Relaxed structures from a DFT study of an adlayer of acac on Al/Ni-terminated NiAl(110)

They can include metastable forms and reference structures, such as a clean host or a free molecule. Learned potentials proposed many of the starting structures, and made any amorphous part.

A slab (Al32C15H21Ni32O6), relaxed in rev-vdW-DF2 with the first 32 atoms held:
106
Lattice="9.9787 0 0 -3.3262 9.408 0 0 0 27.5" pbc="T T F"
Ni 0 0 6
Al 2.495 0 6
Ni 4.989 0 6
Al 7.484 0 6
Al -0.832 2.352 6
Ni 1.663 2.352 6
Al 4.158 2.352 6
Ni 6.652 2.352 6
Ni -1.663 4.704 6
Al 0.832 4.704 6
Ni 3.326 4.704 6
Al 5.821 4.704 6
Al -2.495 7.056 6
Ni 0 7.056 6
Al 2.495 7.056 6
Ni 4.989 7.056 6
Al 0.832 1.176 8.037
Ni 3.326 1.176 8.037
Al 5.821 1.176 8.037
Ni 8.316 1.176 8.037
Ni 0 3.528 8.037
Al 2.495 3.528 8.037
Ni 4.989 3.528 8.037
Al 7.484 3.528 8.037
Al -0.832 5.88 8.037
Ni 1.663 5.88 8.037
Al 4.158 5.88 8.037
Ni 6.653 5.88 8.037
Ni -1.663 8.232 8.037
Al 0.832 8.232 8.037
Ni 3.326 8.232 8.037
Al 5.821 8.232 8.037
Al 4.147 2.338 10.009
Al 0.848 4.718 10.014
Ni 3.36 4.729 10.016
Al 5.836 4.708 10.041
Al -2.476 7.071 10.011
Ni 0.026 7.094 10.03
Al 2.501 7.05 10.027
Al -0.838 9.404 10.032
Al 4.131 9.371 9.999
Ni 1.629 2.332 10.06
Ni 6.647 2.323 10.091
Al 9.145 2.352 10.079
Ni -1.651 4.686 10.064
Ni 5.011 7.056 10.089
Ni 1.645 9.404 10.102
Ni 6.633 9.398 10.088
Ni 8.227 1.038 11.859
Ni 3.315 1.16 11.923
Ni 4.984 3.486 11.883
Ni 0.057 3.639 11.931
Ni 1.693 5.892 11.923
Ni 6.694 5.949 11.896
Ni -1.665 8.238 11.947
Ni 3.311 8.188 11.912
Al 2.552 3.545 12.055
Al -0.801 5.935 12.086
Al 0.866 1.142 12.218
Al 7.444 3.563 12.197
Al 4.183 5.848 12.345
Al 5.802 1.152 12.357
Al 0.831 8.212 12.465
Al 5.819 8.212 12.473
O 0.215 2.18 13.67
O 7.835 3.485 13.982
O 5.747 1.02 14.197
O 4.299 5.754 14.198
O 0.758 8.038 14.323
O 5.715 8.292 14.342
C 0.422 2.535 14.906
H 2.527 2.253 15.015
C 8.375 3.978 15.042
H 7.815 6.016 15.027
H 1.857 5.256 15.127
H 5.229 3.338 15.234
C 5.221 1.222 15.348
C 3.736 6.215 15.26
C 4.976 8.396 15.387
H 1.59 0.839 15.453
H 8.241 1.099 15.505
C 0.644 8.462 15.525
C 1.62 1.936 15.562
C -0.4 3.469 15.555
H 6.575 4.966 15.678
C 7.659 5.132 15.675
C 4.046 7.446 15.839
C 2.678 5.345 15.865
C 4.463 0.266 16.03
C 5.46 2.559 15.981
H 3.075 4.332 16.021
C 8.461 0.253 16.176
H 6.524 2.665 16.236
H 0.042 6.538 16.241
H -1.239 7.756 16.222
C -0.17 7.595 16.445
H 9.504 0.363 16.507
H -0.081 3.813 16.54
H 1.708 2.207 16.623
H 8.017 5.353 16.688
H 3.501 7.706 16.747
H 2.287 5.741 16.811
H 4.858 2.706 16.888
H 7.796 0.294 17.048
H 4.175 0.511 17.053
H 0.005 7.822 17.505

A slab (Al32C20H28Ni32O8), relaxed in rev-vdW-DF2 with the first 32 atoms held:
120
Lattice="9.9787 0 0 -3.3262 9.408 0 0 0 27.5" pbc="T T F"
Ni 0 0 6
Al 2.495 0 6
Ni 4.989 0 6
Al 7.484 0 6
Al -0.832 2.352 6
Ni 1.663 2.352 6
Al 4.158 2.352 6
Ni 6.652 2.352 6
Ni -1.663 4.704 6
Al 0.832 4.704 6
Ni 3.326 4.704 6
Al 5.821 4.704 6
Al -2.495 7.056 6
Ni 0 7.056 6
Al 2.495 7.056 6
Ni 4.989 7.056 6
Al 0.832 1.176 8.037
Ni 3.326 1.176 8.037
Al 5.821 1.176 8.037
Ni 8.316 1.176 8.037
Ni 0 3.528 8.037
Al 2.495 3.528 8.037
Ni 4.989 3.528 8.037
Al 7.484 3.528 8.037
Al -0.832 5.88 8.037
Ni 1.663 5.88 8.037
Al 4.158 5.88 8.037
Ni 6.653 5.88 8.037
Ni -1.663 8.232 8.037
Al 0.832 8.232 8.037
Ni 3.326 8.232 8.037
Al 5.821 8.232 8.037
Al 2.489 0 9.983
Al 4.16 2.347 9.983
Al 9.136 2.36 10.038
Al 0.843 4.696 10.039
Al 5.816 4.704 9.983
Al -2.493 7.051 9.983
Al 2.483 7.064 10.038
Al 4.169 9.4 10.039
Ni -0.001 0.026 10.118
Ni 5.015 0.007 10.118
Ni 1.637 2.34 10.115
Ni 6.65 2.324 10.115
Ni -1.638 4.711 10.118
Ni 3.325 4.73 10.118
Ni -0.002 7.027 10.115
Ni 4.964 7.044 10.115
Ni 3.32 1.172 11.879
Ni 8.318 1.178 11.917
Ni 0.001 3.53 11.917
Ni 4.988 3.521 11.879
Ni 1.665 5.882 11.917
Ni 6.647 5.876 11.879
Ni -1.665 8.225 11.879
Ni 3.328 8.234 11.917
Al 2.61 3.442 12.098
Al 7.365 3.608 12.098
Al 5.936 8.146 12.098
Al 0.712 8.312 12.098
Al 0.905 1.112 12.374
Al 5.736 1.224 12.374
Al 4.232 5.816 12.374
Al -0.916 5.928 12.374
O 8.304 2.908 13.514
O 1.637 4.094 13.514
O 1.651 7.612 13.514
O 4.964 8.798 13.514
O 6.004 1.006 14.194
O 0.611 1.292 14.194
O -0.648 5.71 14.194
O 3.937 5.996 14.194
C 8.151 3 14.823
C 1.776 3.981 14.823
C 1.498 7.704 14.823
C 5.102 8.685 14.823
H 3.745 0.131 14.859
H 2.849 2.142 14.857
H 6.06 3.4 14.854
H 3.866 3.573 14.856
H 7.071 4.835 14.859
H 6.175 6.846 14.857
H -0.592 8.104 14.854
H -2.787 8.277 14.856
C 2.932 3.159 15.277
C 6.991 3.817 15.277
C 6.259 7.864 15.277
C 0.338 8.521 15.277
C 6.43 0.683 15.381
C 0.164 1.585 15.381
C -0.223 5.387 15.381
C 3.491 6.289 15.381
C 9.025 2.367 15.684
C 0.887 4.594 15.684
C 2.373 7.071 15.684
C 4.213 9.298 15.684
H 1.761 0.414 16.253
H 4.797 1.805 16.253
H 5.088 5.119 16.253
H -1.855 6.509 16.253
H 3.002 3.111 16.371
H 6.92 3.864 16.371
H 6.328 7.814 16.371
H 0.268 8.568 16.371
C 0.923 1.039 16.571
C 5.662 1.217 16.571
C 4.25 5.743 16.571
C -0.991 5.921 16.571
H 8.82 2.494 16.75
H 1.075 4.444 16.75
H 2.168 7.198 16.75
H 4.402 9.148 16.75
H 0.257 0.442 17.215
H 5.315 0.39 17.211
H 6.311 1.849 17.198
H 1.31 1.861 17.194
H -1.338 5.094 17.211
H 3.584 5.146 17.214
H -0.342 6.553 17.198
H 4.636 6.565 17.195

A slab (Al32C20H28Ni32O8), relaxed in rev-vdW-DF2 with the first 32 atoms held:
120
Lattice="9.9787 0 0 -3.3262 9.408 0 0 0 27.5" pbc="T T F"
Ni 0 0 6
Al 2.495 0 6
Ni 4.989 0 6
Al 7.484 0 6
Al -0.832 2.352 6
Ni 1.663 2.352 6
Al 4.158 2.352 6
Ni 6.652 2.352 6
Ni -1.663 4.704 6
Al 0.832 4.704 6
Ni 3.326 4.704 6
Al 5.821 4.704 6
Al -2.495 7.056 6
Ni 0 7.056 6
Al 2.495 7.056 6
Ni 4.989 7.056 6
Al 0.832 1.176 8.037
Ni 3.326 1.176 8.037
Al 5.821 1.176 8.037
Ni 8.316 1.176 8.037
Ni 0 3.528 8.037
Al 2.495 3.528 8.037
Ni 4.989 3.528 8.037
Al 7.484 3.528 8.037
Al -0.832 5.88 8.037
Ni 1.663 5.88 8.037
Al 4.158 5.88 8.037
Ni 6.653 5.88 8.037
Ni -1.663 8.232 8.037
Al 0.832 8.232 8.037
Ni 3.326 8.232 8.037
Al 5.821 8.232 8.037
Al 2.513 0.011 10.004
Al 4.154 2.359 10.045
Al 9.138 2.353 9.985
Al 5.806 4.686 10.004
Ni 8.294 4.692 9.986
Ni -0.003 7.068 9.994
Al 2.492 7.065 9.99
Ni 0.025 0.01 10.118
Ni 5 0.002 10.087
Al 7.494 0.005 10.061
Ni 1.638 2.356 10.07
Ni 6.656 2.361 10.068
Al 0.819 4.709 10.066
Ni 3.312 4.724 10.131
Ni 4.996 7.036 10.063
Al 7.48 7.058 10.058
Ni 3.314 1.145 11.918
Ni 8.376 1.272 11.909
Ni -0.151 3.461 11.903
Ni 5.015 3.558 11.933
Ni 6.604 5.746 11.891
Ni 1.663 6.044 11.893
Ni 3.279 8.155 11.898
Ni -1.551 8.309 11.888
Al -0.859 5.876 12.034
Al 5.853 1.171 12.21
Al 2.434 3.515 12.162
Al 5.806 8.209 12.156
Al 0.845 1.194 12.495
Al 4.141 5.917 12.518
Al 7.447 3.54 12.731
Al 0.794 8.234 12.685
O 2.382 4.23 13.841
O 6.577 8.282 13.82
O 5.939 0.614 13.961
H 4.793 3.748 14.053
O 1.051 1.372 14.338
O 4.291 6.213 14.384
H -0.193 5.064 14.468
O 7.288 3.477 14.602
O 0.589 8.111 14.557
H -1.788 6.178 14.682
H 0.094 3.374 14.844
H 5.1 9.379 14.844
H 4.655 2.188 14.87
C 1.799 4.685 14.902
H 6.461 5.921 14.874
C 7.118 7.951 14.948
C 4.923 3.242 15.028
C 6.396 0.302 15.126
C 0.374 4.389 15.139
H 8.088 1.648 15.227
C 7.302 6.511 15.248
C 7.802 0.62 15.475
C 1.191 0.856 15.51
C 6.336 3.384 15.499
C 3.741 6.102 15.546
C 1.092 8.305 15.729
H 4.218 3.665 15.751
C 2.517 5.477 15.801
C -2.408 8.928 15.831
C 2.261 9.012 16.028
H 2.48 2.431 16.178
H 0.066 4.576 16.172
H 7.479 6.314 16.313
H 8.018 0.426 16.532
H 5.016 7.589 16.468
C 1.721 1.754 16.588
H -0.288 6.874 16.586
C 4.497 6.658 16.721
H 2.082 5.612 16.788
H -2.148 8.597 16.832
C 6.51 3.389 16.878
C 0.379 7.681 16.904
H 0.89 2.359 16.989
H 5.258 5.917 17.022
H 2.623 8.942 17.053
O 8.846 3.124 17.286
H 2.151 1.178 17.418
H 5.571 3.384 17.439
H -0.21 8.453 17.421
H 3.832 6.822 17.579
H 1.102 7.299 17.637
C 7.69 3.312 17.697
C 7.445 3.415 19.201
H 6.765 4.245 19.449
H 6.971 2.489 19.565
H 8.402 3.546 19.72

A slab (Al32C20H28Ni32O8), relaxed in rev-vdW-DF2 with the first 32 atoms held:
120
Lattice="9.9787 0 0 -3.3262 9.408 0 0 0 27.5" pbc="T T F"
Ni 0 0 6
Al 2.495 0 6
Ni 4.989 0 6
Al 7.484 0 6
Al -0.832 2.352 6
Ni 1.663 2.352 6
Al 4.158 2.352 6
Ni 6.652 2.352 6
Ni -1.663 4.704 6
Al 0.832 4.704 6
Ni 3.326 4.704 6
Al 5.821 4.704 6
Al -2.495 7.056 6
Ni 0 7.056 6
Al 2.495 7.056 6
Ni 4.989 7.056 6
Al 0.832 1.176 8.037
Ni 3.326 1.176 8.037
Al 5.821 1.176 8.037
Ni 8.316 1.176 8.037
Ni 0 3.528 8.037
Al 2.495 3.528 8.037
Ni 4.989 3.528 8.037
Al 7.484 3.528 8.037
Al -0.832 5.88 8.037
Ni 1.663 5.88 8.037
Al 4.158 5.88 8.037
Ni 6.653 5.88 8.037
Ni -1.663 8.232 8.037
Al 0.832 8.232 8.037
Ni 3.326 8.232 8.037
Al 5.821 8.232 8.037
Al -0.815 2.337 9.98
Al 4.174 2.337 9.98
Al 0.866 4.685 10.044
Al 5.856 4.685 10.044
Al -2.471 7.044 9.989
Al 2.518 7.044 9.99
Al -0.801 9.384 10.041
Al 4.188 9.384 10.041
Ni 0.034 0.002 10.103
Ni 5.023 0.002 10.104
Ni 1.669 2.317 10.1
Ni 6.659 2.317 10.099
Ni -1.627 4.71 10.103
Ni 3.362 4.71 10.103
Ni 0.012 7.026 10.105
Ni 5.002 7.026 10.104
Ni 3.407 1.219 11.897
Ni 8.397 1.219 11.896
Ni -0.012 3.43 11.887
Ni 4.978 3.429 11.887
Ni 1.754 5.926 11.909
Ni 6.744 5.927 11.908
Ni -1.671 8.142 11.911
Ni 3.318 8.142 11.911
Al 2.59 3.459 12.095
Al 7.579 3.459 12.095
Al 0.933 8.166 12.102
Al 5.923 8.167 12.101
Al 0.893 1.134 12.334
Al 5.883 1.134 12.334
Al -0.753 5.827 12.332
Al 4.236 5.827 12.329
O 1.681 4.163 13.55
O 6.668 4.161 13.55
O -0.063 8.842 13.526
O 4.924 8.836 13.524
O 0.954 1.118 14.214
O 5.944 1.113 14.213
O -0.674 5.754 14.22
O 4.315 5.756 14.217
H 2.978 2.273 14.731
H 7.966 2.272 14.732
C 1.802 4.044 14.845
C 6.788 4.042 14.845
H 1.279 6.992 14.755
H 6.267 6.985 14.763
C 0.048 8.733 14.827
C 5.038 8.729 14.826
H -2.854 8.424 15.11
H 2.131 8.427 15.138
H -1.11 3.655 15.2
H 3.882 3.653 15.199
C 2.905 3.181 15.343
C 7.892 3.18 15.344
C 1.18 7.92 15.33
C 6.176 7.922 15.325
C 1.381 0.784 15.392
C 6.371 0.779 15.391
C -0.211 5.476 15.396
C 4.776 5.477 15.393
C 0.915 4.694 15.704
C 5.9 4.693 15.703
C -0.847 9.37 15.689
C 4.144 9.365 15.688
H -1.542 6.918 16.276
H 3.411 6.893 16.265
H 0.472 2.413 16.45
H 2.8 2.925 16.406
H 7.787 2.924 16.406
H 1.113 7.714 16.406
H 6.125 7.731 16.405
H 4.555 0.912 16.517
H 9.547 0.911 16.525
C 0.587 1.325 16.549
C 5.576 1.319 16.547
H 5.468 2.408 16.453
C -0.994 6.016 16.569
C 3.994 6.017 16.567
H 1.108 4.569 16.772
H 6.09 4.566 16.771
H -0.675 9.193 16.753
H 4.316 9.189 16.752
H -1.731 5.271 16.905
H 3.291 5.254 16.936
H -0.336 6.24 17.421
H 4.659 6.283 17.403
H 1.051 1.09 17.517
H 6.034 1.076 17.516

A slab (Al32C20H28Ni32O8), relaxed in rev-vdW-DF2 with the first 32 atoms held:
120
Lattice="9.9787 0 0 -3.3262 9.408 0 0 0 27.5" pbc="T T F"
Ni 0 0 6
Al 2.495 0 6
Ni 4.989 0 6
Al 7.484 0 6
Al -0.832 2.352 6
Ni 1.663 2.352 6
Al 4.158 2.352 6
Ni 6.652 2.352 6
Ni -1.663 4.704 6
Al 0.832 4.704 6
Ni 3.326 4.704 6
Al 5.821 4.704 6
Al -2.495 7.056 6
Ni 0 7.056 6
Al 2.495 7.056 6
Ni 4.989 7.056 6
Al 0.832 1.176 8.037
Ni 3.326 1.176 8.037
Al 5.821 1.176 8.037
Ni 8.316 1.176 8.037
Ni 0 3.528 8.037
Al 2.495 3.528 8.037
Ni 4.989 3.528 8.037
Al 7.484 3.528 8.037
Al -0.832 5.88 8.037
Ni 1.663 5.88 8.037
Al 4.158 5.88 8.037
Ni 6.653 5.88 8.037
Ni -1.663 8.232 8.037
Al 0.832 8.232 8.037
Ni 3.326 8.232 8.037
Al 5.821 8.232 8.037
Al 2.509 0.009 9.991
Ni 6.657 2.366 10.019
Al 9.135 2.35 9.996
Al 5.808 4.691 10.003
Ni 8.297 4.687 9.99
Ni -0.002 7.065 9.983
Al 2.5 7.068 9.991
Ni 0.019 0.013 10.127
Al 7.493 0.005 10.064
Ni 1.631 2.355 10.066
Al 4.152 2.356 10.053
Al 0.823 4.712 10.082
Ni 3.316 4.723 10.127
Ni 5.006 7.037 10.069
Al 7.483 7.056 10.07
Ni 1.67 9.397 10.097
Ni 3.284 1.12 11.913
Ni 8.345 1.28 11.93
Ni -0.16 3.454 11.917
Ni 5.042 3.566 11.935
Ni 6.612 5.724 11.911
Ni 1.664 6.092 11.905
Ni 3.333 8.129 11.905
Ni -1.526 8.323 11.894
Al -0.859 5.882 12.027
Al 5.845 1.194 12.135
Al 2.445 3.503 12.138
Al 5.84 8.185 12.166
Al 0.835 1.178 12.533
Al 4.147 5.888 12.575
Al 7.438 3.536 12.811
Al 0.788 8.255 12.833
O 5.587 0.07 13.745
O 2.483 4.134 13.85
O 6.472 8.315 13.878
H 4.83 3.701 14.234
O 0.955 1.393 14.386
H 0.042 3.506 14.391
O 4.276 6.164 14.449
H -0.093 5.274 14.482
H 7.725 1.336 14.564
O 0.324 7.827 14.646
O 7.377 3.56 14.712
H -1.839 6.251 14.709
H 4.95 2.056 14.836
C 1.823 4.597 14.86
H 6.419 5.941 14.911
C 0.37 4.386 14.955
C 7.017 7.983 15.001
H 4.817 9.098 14.982
C 2.755 9.405 14.974
C 5.054 3.107 15.137
C 7.448 0.506 15.225
C 7.246 6.548 15.285
C 1.017 0.902 15.574
C 6.441 3.418 15.616
C 3.717 6.006 15.605
C 2.506 5.347 15.825
C 0.866 8.036 15.793
H 4.297 3.312 15.903
C -2.562 8.973 15.9
H -0.017 4.342 15.979
C 2.039 8.788 15.983
H 7.586 0.793 16.277
H 2.267 2.473 16.336
H 7.441 6.346 16.345
H 4.878 7.564 16.571
C 1.443 1.831 16.675
H 2.028 5.464 16.795
H -0.345 6.53 16.775
C 4.428 6.589 16.797
H -2.331 8.655 16.914
H 0.602 2.488 16.956
C 6.589 3.512 16.999
C 0.225 7.434 17.012
H 2.462 8.826 16.986
H 5.243 5.902 17.083
H 5.655 3.324 17.535
O -1.113 4.06 17.547
H -0.46 8.172 17.455
H 1.754 1.277 17.57
H 3.749 6.682 17.654
H 0.98 7.204 17.775
C 7.698 3.779 17.874
C 7.359 3.717 19.363
H 6.965 2.725 19.634
H 6.576 4.45 19.616
H 8.258 3.927 19.953

A slab (Al32C25H35Ni32O10), relaxed in rev-vdW-DF2 with the first 32 atoms held:
134
Lattice="9.9787 0 0 -3.3262 9.408 0 0 0 27.5" pbc="T T F"
Ni 0 0 6
Al 2.495 0 6
Ni 4.989 0 6
Al 7.484 0 6
Al -0.832 2.352 6
Ni 1.663 2.352 6
Al 4.158 2.352 6
Ni 6.652 2.352 6
Ni -1.663 4.704 6
Al 0.832 4.704 6
Ni 3.326 4.704 6
Al 5.821 4.704 6
Al -2.495 7.056 6
Ni 0 7.056 6
Al 2.495 7.056 6
Ni 4.989 7.056 6
Al 0.832 1.176 8.037
Ni 3.326 1.176 8.037
Al 5.821 1.176 8.037
Ni 8.316 1.176 8.037
Ni 0 3.528 8.037
Al 2.495 3.528 8.037
Ni 4.989 3.528 8.037
Al 7.484 3.528 8.037
Al -0.832 5.88 8.037
Ni 1.663 5.88 8.037
Al 4.158 5.88 8.037
Ni 6.653 5.88 8.037
Ni -1.663 8.232 8.037
Al 0.832 8.232 8.037
Ni 3.326 8.232 8.037
Al 5.821 8.232 8.037
Al 7.469 0.008 10.03
Al 4.155 2.368 10.032
Al 0.823 4.716 10.005
Al 2.504 7.03 10.04
Ni -0.021 7.08 9.989
Ni 4.983 7.059 10.034
Al 7.47 7.078 10.043
Al -0.861 9.391 10.013
Ni 1.648 9.391 9.968
Ni -0.007 0.032 10.091
Ni 1.657 2.328 10.112
Ni 6.656 2.388 10.145
Al 9.138 2.371 10.056
Ni 3.318 4.715 10.07
Ni 8.294 4.711 10.117
Al 5.802 4.759 10.106
Ni 3.316 1.085 11.866
Ni 8.419 1.101 11.933
Ni 5.016 3.504 11.935
Ni 0.047 3.576 11.925
Ni 1.577 5.878 11.924
Ni 3.319 8.199 11.908
Ni 6.73 5.978 12.044
Ni -1.645 8.277 11.982
Al 5.784 1.089 12.078
Al 2.462 3.597 12.131
Al -0.814 5.947 12.107
Al 0.85 8.224 12.112
Al 5.795 8.184 12.123
Al 7.454 3.56 12.307
Al 0.89 1.208 12.44
O 6.979 1.763 13.439
O 3.61 3.499 13.578
O 8.502 3.861 13.834
O 1.138 1.543 14.252
H 2.047 5.734 14.623
C 7.183 1.45 14.728
H 5.827 3.859 14.667
O 4.492 6.412 14.664
Al 6.296 6.957 14.679
O -1.911 7.624 14.674
H 3.301 8.818 14.709
C 3.857 3.051 14.785
H 5.308 0.559 14.942
H 0.812 7.696 14.921
H 0.015 9.261 14.937
C 8.708 3.348 15.017
C 6.351 0.347 15.233
C 1.772 1.658 15.368
C 5.111 3.51 15.419
C 8.065 2.198 15.483
H 0.733 3.766 15.507
C 0.163 8.351 15.533
C 3.02 2.268 15.569
H -0.342 5.149 15.65
C 2.43 5.734 15.659
C 3.754 6.411 15.732
C -1.134 7.653 15.712
C -0.271 4.074 15.835
O 5.839 8.276 15.944
H 2.544 4.685 15.973
O 6.779 5.731 15.988
H 5.535 2.758 16.1
H 4.896 4.372 16.067
H 6.38 0.237 16.324
H 0.372 0.369 16.341
H 1.722 6.203 16.355
H 8.199 1.912 16.524
H 0.682 8.556 16.481
C 1.139 1.101 16.601
H 3.416 2.106 16.575
H -0.366 3.869 16.909
C -1.427 6.991 16.912
C 4.104 7.028 16.934
C 7.557 6.011 16.983
C 5.078 8.022 16.967
H 0.673 1.92 17.175
H 1.9 0.666 17.269
H -0.74 7.119 17.747
H 3.411 6.962 17.773
O 5.833 1.726 18.019
H 7.157 4.134 17.959
H 7.733 0.289 18.128
C 7.362 5.186 18.216
C 5.169 8.894 18.183
H 4.36 3.883 18.292
O 1.719 8.222 18.35
H 6.166 9.333 18.301
H 6.458 5.553 18.732
C 4.829 1.821 18.782
H -1.769 5.265 18.907
H 4.907 8.31 19.076
C 4.389 3.233 19.18
C 0.978 8.771 19.206
C 4.079 0.759 19.348
H 3.409 3.255 19.676
H 0.22 6.838 19.827
H 5.135 3.663 19.868
H 3.315 1.049 20.074
C 0.257 7.867 20.209
H -0.76 8.219 20.442
H 0.822 7.852 21.155

A slab (Al32C25H35Ni32O10), relaxed in rev-vdW-DF2 with the first 32 atoms held:
134
Lattice="9.9787 0 0 -3.3262 9.408 0 0 0 27.5" pbc="T T F"
Ni 0 0 6
Al 2.495 0 6
Ni 4.989 0 6
Al 7.484 0 6
Al -0.832 2.352 6
Ni 1.663 2.352 6
Al 4.158 2.352 6
Ni 6.652 2.352 6
Ni -1.663 4.704 6
Al 0.832 4.704 6
Ni 3.326 4.704 6
Al 5.821 4.704 6
Al -2.495 7.056 6
Ni 0 7.056 6
Al 2.495 7.056 6
Ni 4.989 7.056 6
Al 0.832 1.176 8.037
Ni 3.326 1.176 8.037
Al 5.821 1.176 8.037
Ni 8.316 1.176 8.037
Ni 0 3.528 8.037
Al 2.495 3.528 8.037
Ni 4.989 3.528 8.037
Al 7.484 3.528 8.037
Al -0.832 5.88 8.037
Ni 1.663 5.88 8.037
Al 4.158 5.88 8.037
Ni 6.653 5.88 8.037
Ni -1.663 8.232 8.037
Al 0.832 8.232 8.037
Ni 3.326 8.232 8.037
Al 5.821 8.232 8.037
Ni 1.627 2.313 9.996
Al 4.149 2.336 9.996
Ni 6.614 2.335 9.988
Al 0.843 4.707 10.023
Al 5.845 4.704 10.028
Al 2.509 7.069 10.03
Al 4.141 9.39 9.986
Al 2.482 0.015 10.072
Ni 4.981 0.003 10.127
Al 9.142 2.311 10.077
Ni -1.631 4.747 10.055
Ni 3.362 4.747 10.058
Ni 5.03 7.034 10.088
Al -2.462 7.081 10.085
Ni 0.015 7.057 10.065
Ni 6.649 9.405 10.07
Ni 8.025 1.107 11.912
Ni 4.993 3.485 11.873
Ni 0.028 3.57 11.894
Ni 6.702 5.84 11.95
Ni 1.725 5.887 11.917
Ni 3.398 8.209 11.914
Ni 3.408 1.181 11.979
Al 2.5 3.418 11.968
Al 7.499 3.477 12.002
Ni -1.479 8.2 11.997
Al 5.855 8.325 12.141
Al 0.934 8.232 12.312
Al 4.188 5.826 12.389
Al -0.731 5.84 12.48
Al 5.736 1.242 12.842
H 6.85 6.253 13.775
O 6.651 8.579 13.79
H 1.725 5.472 13.915
O 1.756 9.114 14.018
Al 2.504 1.144 14.142
H 2.229 3.779 14.177
O 4.257 5.611 14.263
O 0.813 1.819 14.374
H 6.685 4.549 14.375
O -0.682 5.699 14.375
O 5.926 2.201 14.471
H 8.378 2.092 14.596
H 4.292 9.393 14.599
C 2.097 4.749 14.681
C 6.934 5.583 14.672
H 4.284 7.636 14.671
C 6.165 8.564 14.998
C 3.405 5.236 15.178
C -1.67 5.649 15.226
C 4.7 8.53 15.151
O -0.944 9.042 15.174
C 1.812 8.968 15.33
H 6.182 5.907 15.396
H 0.639 7.175 15.375
C 0.308 2.111 15.525
H 1.331 4.655 15.455
C 8.828 2.314 15.57
C 5.829 1.891 15.721
O 3.16 2.093 15.661
H 2.37 7.01 15.676
H 8.635 3.363 15.841
C 1.498 7.644 15.869
C 5.542 0.594 16.161
C -3.04 8.62 16.153
H 4.406 8.561 16.203
C -1.667 8.798 16.221
H 8.382 1.691 16.36
H 6.828 3.647 16.462
H 5.087 3.627 16.643
C 3.498 5.336 16.567
C -1.627 5.568 16.619
C 1.054 2.258 16.701
C 2.441 2.253 16.73
C 5.987 2.995 16.705
H 2.567 5.019 17.024
H 1.368 7.647 16.955
H 7.358 5.671 17.052
H 6.408 8.479 17.091
H 5.561 0.395 17.232
O 5.505 6.429 17.309
O 0.601 5.161 17.414
C 4.368 5.967 17.516
H 0.511 2.451 17.624
C -0.618 5.321 17.605
C -1.001 8.707 17.565
H -0.08 9.293 17.588
H 6.097 2.623 17.732
H -0.739 7.658 17.761
C 3.122 2.445 18.059
H 3.519 3.463 18.142
H 3.966 1.754 18.17
H -1.686 9.033 18.359
H 2.408 2.288 18.877
C 3.807 6.084 18.932
C -1.149 5.182 19.031
H 2.753 5.786 19.012
H -1.442 4.13 19.198
H -2.04 5.801 19.212
H 3.924 7.126 19.268
H 4.416 5.466 19.613
H -0.355 5.428 19.747
